Relaxed structures: R-3m Bi2GeTe4(0001) on F-43m InP(111)A

4 cells of Bi2GeTe4(0001) on 4 of InP(111)A, with [11-20] along [10-1]; the film is strained by −3.9% and −3.9% in the plane and +4.4% along its normal. The learned potential PET-MAD placed the film on the substrate, for up to three pairs of terminations. DFT then relaxed up to 6 Å on each side of the interface, with the rest of the substrate held and the rest of the film rigid, and the same atoms of each slab alone.

The interface (16 Bi, 8 Ge, 28 In, 28 P and 32 Te atoms), relaxed in r2SCAN+rVV10:
112
Lattice="8.3241 0 0 4.162 7.2089 0 0 0 64.8" pbc="T T F"
In 2.091 1.187 6.82
P 10.403 6.005 7.899
P 4.055 2.339 8.115
P 8.444 2.329 8.107
P 6.247 6.134 8.119
In 6.249 3.601 8.632
In 10.407 3.769 9.041
In 8.472 7.127 9.046
In 12.339 7.119 9.043
P 6.243 3.603 11.326
P 2.084 3.61 11.571
P 4.159 7.205 11.57
P 8.328 7.207 11.572
In 2.081 1.202 12.34
In 6.243 1.202 12.34
In 4.162 4.806 12.34
In 8.324 4.806 12.34
P 2.081 1.202 14.889
P 6.243 1.202 14.889
P 4.162 4.806 14.889
P 8.324 4.806 14.889
In 4.162 2.403 15.738
In 8.324 2.403 15.738
In 6.243 6.007 15.738
In 10.405 6.007 15.738
P 4.162 2.403 18.287
P 8.324 2.403 18.287
P 6.243 6.007 18.287
P 10.405 6.007 18.287
In 0 0 19.136
In 4.162 0 19.136
In 2.081 3.604 19.136
In 6.243 3.604 19.136
P 0 0 21.685
P 4.162 0 21.685
P 2.081 3.604 21.685
P 6.243 3.604 21.685
In 2.081 1.202 22.535
In 6.243 1.202 22.535
In 4.162 4.806 22.535
In 8.324 4.806 22.535
P 2.073 1.199 25.074
P 6.25 1.204 25.074
P 4.166 4.814 25.074
P 8.332 4.812 25.106
In 4.159 2.403 25.885
In 8.323 2.387 25.976
In 6.227 6.017 25.976
In 10.431 6.024 25.981
P 8.313 2.115 28.549
P 4.148 2.398 28.473
P 5.986 6.144 28.549
P 10.689 6.174 28.553
In 6.376 3.683 28.725
In 10.249 3.704 28.721
In 8.33 7.029 28.721
Te 4.166 7.194 31.77
Te 2.075 3.59 31.911
Te 6.247 3.589 31.909
Te 8.324 7.185 31.912
Bi 2.053 1.167 33.686
Bi 6.307 1.163 33.682
Bi 4.177 4.852 33.681
Bi 8.34 4.796 33.751
Te 4.166 2.389 35.867
Te 8.326 2.386 35.866
Te 6.244 5.992 35.865
Te 10.411 5.994 35.86
Ge 2.102 3.597 37.571
Ge 6.263 3.597 37.571
Ge 4.183 7.201 37.571
Ge 8.345 7.201 37.571
Te 2.101 1.197 39.278
Te 6.263 1.197 39.278
Te 4.182 4.801 39.278
Te 8.344 4.801 39.278
Bi 4.183 2.397 41.453
Bi 8.345 2.397 41.453
Bi 6.264 6.002 41.453
Bi 10.426 6.002 41.453
Te 2.101 3.6 43.279
Te 6.263 3.6 43.279
Te 4.182 7.204 43.279
Te 8.344 7.204 43.279
Te 2.101 1.196 46.572
Te 6.263 1.196 46.572
Te 4.182 4.801 46.572
Te 8.344 4.801 46.572
Bi 4.182 2.397 48.4
Bi 8.344 2.397 48.4
Bi 6.263 6.001 48.4
Bi 10.425 6.001 48.4
Te 2.1 3.599 50.575
Te 6.262 3.599 50.575
Te 4.181 7.204 50.575
Te 8.343 7.204 50.575
Ge 2.102 1.194 52.281
Ge 6.263 1.194 52.281
Ge 4.182 4.798 52.281
Ge 8.344 4.798 52.281
Te 4.184 2.4 53.978
Te 8.346 2.4 53.978
Te 6.265 6.004 53.978
Te 10.427 6.004 53.978
Bi 2.106 3.6 56.158
Bi 6.268 3.6 56.158
Bi 4.187 7.205 56.158
Bi 8.349 7.205 56.158
Te 2.103 1.199 57.984
Te 6.266 1.199 57.984
Te 4.185 4.803 57.984
Te 8.347 4.803 57.984

The strained slab of R-3m Bi2GeTe4(0001) alone (16 Bi, 8 Ge and 32 Te atoms), relaxed in r2SCAN+rVV10:
56
Lattice="8.3241 0 0 4.162 7.2089 0 0 0 40.32" pbc="T T F"
Te 2.066 3.577 7.109
Te 6.228 3.578 7.108
Te 4.147 7.182 7.108
Te 8.309 7.181 7.107
Bi 2.083 1.183 8.926
Bi 6.244 1.183 8.926
Bi 4.163 4.788 8.927
Bi 8.325 4.788 8.927
Te 4.145 2.374 11.096
Te 8.307 2.374 11.096
Te 6.226 5.979 11.097
Te 10.388 5.979 11.096
Ge 2.081 3.582 12.805
Ge 6.243 3.582 12.805
Ge 4.162 7.187 12.805
Ge 8.324 7.187 12.805
Te 2.08 1.182 14.513
Te 6.242 1.182 14.513
Te 4.161 4.787 14.513
Te 8.323 4.787 14.513
Bi 4.162 2.383 16.687
Bi 8.324 2.383 16.687
Bi 6.243 5.987 16.687
Bi 10.405 5.987 16.687
Te 2.08 3.586 18.514
Te 6.242 3.586 18.514
Te 4.161 7.19 18.514
Te 8.323 7.19 18.514
Te 2.08 1.182 21.806
Te 6.242 1.182 21.806
Te 4.161 4.786 21.806
Te 8.323 4.786 21.806
Bi 4.162 2.382 23.634
Bi 8.323 2.382 23.634
Bi 6.242 5.987 23.634
Bi 10.405 5.987 23.634
Te 2.08 3.585 25.809
Te 6.242 3.585 25.809
Te 4.161 7.189 25.809
Te 8.323 7.189 25.809
Ge 2.081 1.179 27.515
Ge 6.243 1.179 27.515
Ge 4.162 4.784 27.515
Ge 8.324 4.784 27.515
Te 4.163 2.385 29.213
Te 8.325 2.385 29.213
Te 6.244 5.99 29.213
Te 10.406 5.99 29.213
Bi 2.085 3.586 31.393
Bi 6.248 3.586 31.393
Bi 4.167 7.19 31.393
Bi 8.329 7.19 31.393
Te 2.083 1.185 33.218
Te 6.245 1.185 33.218
Te 4.164 4.789 33.218
Te 8.326 4.789 33.218

The interface (16 Bi, 8 Ge, 28 In, 28 P and 32 Te atoms), relaxed in r2SCAN+rVV10:
112
Lattice="8.3241 0 0 4.162 7.2089 0 0 0 64" pbc="T T F"
P 4.209 2.432 6.721
P 8.28 2.431 6.718
P 6.242 5.951 6.717
In 0.385 0.223 7.818
In 3.786 0.215 7.811
In 2.081 3.165 7.817
In 6.245 3.604 7.793
P 10.407 3.626 10.328
P 8.344 7.197 10.327
P 12.468 7.197 10.328
P 6.245 3.603 10.355
In 2.082 1.201 11.194
In 6.243 1.217 11.178
In 4.178 4.798 11.178
In 8.311 4.798 11.178
P 2.081 1.202 13.734
P 6.243 1.202 13.734
P 4.162 4.806 13.734
P 8.324 4.806 13.734
In 4.162 2.403 14.584
In 8.324 2.403 14.584
In 6.243 6.007 14.584
In 10.405 6.007 14.584
P 4.162 2.403 17.132
P 8.324 2.403 17.132
P 6.243 6.007 17.132
P 10.405 6.007 17.132
In 0 0 17.982
In 4.162 0 17.982
In 2.081 3.604 17.982
In 6.243 3.604 17.982
P 0 0 20.531
P 4.162 0 20.531
P 2.081 3.604 20.531
P 6.243 3.604 20.531
In 2.081 1.202 21.38
In 6.243 1.202 21.38
In 4.162 4.806 21.38
In 8.324 4.806 21.38
P 2.081 1.202 23.929
P 6.243 1.202 23.929
P 4.162 4.806 23.929
P 8.324 4.806 23.929
In 4.142 2.413 24.726
In 8.333 2.398 24.75
In 6.244 6.006 24.849
In 10.412 6.001 24.756
P 8.407 2.332 27.283
P 4.056 2.478 27.254
P 10.491 5.973 27.294
P 6.329 5.967 27.495
In 6.283 3.46 28.045
In 4.306 0.066 28.064
In 4.208 7.172 28.261
In 10.346 3.635 28.358
Te 5.71 1.537 30.208
P 7.733 0.331 30.794
Te 8.918 4.431 30.776
Te 2.579 0.868 31.387
Te 4.658 4.499 31.41
Bi 8.655 2.088 32.838
Bi 10.782 5.898 32.783
Bi 6.794 5.657 33.176
Bi 4.636 2.08 33.259
Te 2.437 3.369 35.022
Te 4.486 6.995 35.082
Te 6.619 3.372 35.33
Te 8.667 6.953 35.364
Ge 2.446 0.958 36.932
Ge 6.608 0.958 36.932
Ge 4.527 4.562 36.932
Ge 8.689 4.562 36.932
Te 4.527 2.162 38.639
Te 8.688 2.162 38.639
Te 6.607 5.766 38.639
Te 10.77 5.766 38.639
Bi 2.446 3.362 40.814
Bi 6.609 3.362 40.814
Bi 4.527 6.967 40.814
Bi 8.69 6.967 40.814
Te 2.445 0.961 42.641
Te 6.607 0.961 42.641
Te 4.527 4.565 42.641
Te 8.688 4.565 42.641
Te 4.526 2.161 45.933
Te 8.688 2.161 45.933
Te 6.607 5.766 45.933
Te 10.769 5.766 45.933
Bi 2.446 3.362 47.761
Bi 6.608 3.362 47.761
Bi 4.527 6.967 47.761
Bi 8.689 6.967 47.761
Te 2.445 0.96 49.936
Te 6.607 0.96 49.936
Te 4.526 4.565 49.936
Te 8.688 4.565 49.936
Ge 4.527 2.159 51.642
Ge 8.689 2.159 51.642
Ge 6.608 5.763 51.642
Ge 10.77 5.763 51.642
Te 2.447 3.365 53.339
Te 6.609 3.365 53.339
Te 4.528 6.969 53.339
Te 8.69 6.969 53.339
Bi 2.451 0.961 55.52
Bi 6.613 0.961 55.52
Bi 4.532 4.565 55.52
Bi 8.694 4.565 55.52
Te 4.529 2.164 57.345
Te 8.691 2.164 57.345
Te 6.61 5.769 57.345
Te 10.772 5.769 57.345
